Relaxed surfaces of Fe2O3 (Cmc21)

Miller indices refer to the conventional cell with roughly a = 9.8 Å, b = 5.8 Å, c = 5.3 Å. A slab's termination, or an adsorbate's site, needn't be the most stable one. Unless it was free, the lattice is the bulk crystal's, which may come from another functional.

A (110) slab (12 Fe and 18 O atoms), relaxed in r2SCAN+U:
30
Lattice="5.2752 0 0 0 5.8841 0 0 0 27.9269" pbc="T T F"
O 0.593 4.419 7.165
O 3.887 1.191 7.802
Fe 4.654 5.479 8.054
Fe 1.6 4.137 8.654
O 3.466 4.118 8.771
Fe 4.197 2.42 9.052
O 0.773 2.663 9.532
O 0.797 5.657 9.5
Fe 1.494 1.185 10.45
O 3.346 1.608 10.623
O 0.721 1.226 12.171
Fe 4.163 1.782 12.309
O 3.894 3.421 12.953
O 3.362 0.479 13.463
Fe 1.531 0.849 13.869
Fe 4.169 4.773 14.075
O 0.725 5.142 14.481
O 1.258 2.2 14.992
Fe 1.527 3.839 15.635
O 3.359 4.396 15.774
O 0.71 4.015 17.322
Fe 4.134 4.438 17.494
O 3.413 2.96 18.413
O 3.437 5.85 18.444
Fe 1.562 3.204 18.892
O 0.832 1.505 19.174
Fe 4.241 1.487 19.29
Fe 2.019 0.145 19.89
O 1.252 4.433 20.143
O 3.234 1.205 20.779

A (010) slab (16 Fe and 24 O atoms), relaxed in r2SCAN+U:
40
Lattice="5.2752 0 0 0 10.163 0 0 0 24.5419" pbc="T T F"
O 3.317 2.284 7.1
O 3.321 7.878 7.094
Fe 1.989 1.675 8.124
Fe 1.991 8.485 8.115
Fe 4.169 3.356 8.279
Fe 4.172 6.806 8.274
O 1.454 10.161 8.308
O 3.756 5.081 8.355
O 0.695 2.947 8.696
O 0.699 7.212 8.688
O 3.14 2.563 9.873
O 3.144 7.601 9.866
Fe 1.468 3.415 10.372
Fe 1.472 6.75 10.366
O 1.488 5.083 10.943
O 3.84 0.001 11.14
Fe 4.045 1.741 11.329
Fe 4.048 8.425 11.322
O 0.558 2.33 11.622
O 0.562 7.838 11.614
O 3.196 2.33 12.948
O 3.199 7.835 12.941
Fe 1.408 1.741 13.241
Fe 1.411 8.426 13.234
O 1.204 0.001 13.429
O 4.128 5.082 13.62
Fe 4.107 3.416 14.196
Fe 4.109 6.751 14.19
O 0.503 2.565 14.697
O 0.506 7.602 14.689
O 3.334 2.953 15.875
O 3.337 7.218 15.867
O 1.12 5.086 16.209
O 4.092 0.004 16.254
Fe 1.532 3.36 16.289
Fe 1.535 6.81 16.284
Fe 4.627 1.681 16.447
Fe 4.631 8.491 16.437
O 0.681 2.29 17.47
O 0.684 7.884 17.461
